Trigonal NaLi2LaBi2 from first principles

This crystal was modelled from NaLi2LaSb2 (P-3m1; itself a constructed crystal) by replacing Sb by Bi.

Method
VASP relaxed the cell in r2SCAN, with PBE PAW potentials (Li_sv, Na_pv, La, Bi_d), a 520 eV cutoff, Gaussian smearing of 0.02 eV. A copy was also relaxed with PBEsol (VASP).

Computing times, on virtual CPUs of a shared Intel Xeon server
Method | k-points | One run
r2SCAN (VASP) | 7×7×4 | not given
PBEsol (VASP) | 7×7×4 | not given
rSCAN (VASP) | 7×7×4 | not given
TASK (GPAW) | 7×7×4 | 9.7 min on 4 CPUs
HSE06 (VASP) | 4×4×2 | not given
sX-LDA (VASP) | 4×4×2 | not given
One run is the wall time to compute the 6-atom cell from scratch, at fixed geometry with those k-points, plus any analysis of its bands, orbitals and charges, which differs between methods.

Spin-orbit coupling is left out of the properties listed below, though the crystal holds Bi. For the thermal conductivity, force constants were fitted to randomly displaced supercells, with k-meshes of their own, for the phonons' Boltzmann equation with three-phonon, four-phonon and isotope scattering. The crystal is perfect, ordered and at its 0 K volume, and conduction and scattering by electrons are left out. With r2SCAN or PBEsol, half of about 90 measured crystals came within a fifth and nine in ten within a factor of 2, not counting the softest and most anharmonic, for which no value is given. Where no program gave Born charges under r2SCAN, PBEsol's were used, which in eleven tests changed a value by up to 4%. A random alloy can conduct several times less than an ordered one, and tens of times less if its masses differ widely. A learned potential lacks long-range dipole forces, and is typically 10 to 25% from DFT.

Structure
The crystal is trigonal (P-3m1). Its primitive cell in POSCAR format:
NaLi2LaBi2
1.0
4.8131 0 0
-2.4066 4.1683 0
0 0 7.7453
Li Na Bi La
2 1 2 1
Direct
0.3333 0.6667 0.1529
0.6667 0.3333 0.8471
0 0 0
0.3333 0.6667 0.749
0.6667 0.3333 0.251
0 0 0.5

Stability
At 0 K, PBEsol finds no imaginary vibration at the zone centre.

Properties
Band gap (eV): r2SCAN gives 0.52, PBEsol gives 0.21
Formation energy (eV/atom): r2SCAN gives −0.883, PBEsol gives −0.727
Volume per atom (Å³): r2SCAN gives 25.90, PBEsol gives 25.15
Mean lattice thermal conductivity at 300 K (W/(m K)): r2SCAN gives 3.41, PBEsol gives 3.22

In r2SCAN the gap is indirect; the valence edge is mainly Bi p and La f; the conduction edge is mainly La d. TASK in the program GPAW disagrees on the band gap, giving 1.10 eV. The machine-learned potential PET-OMat-S disagrees on the mean lattice thermal conductivity at 300 K, giving 2.22 W/(m K).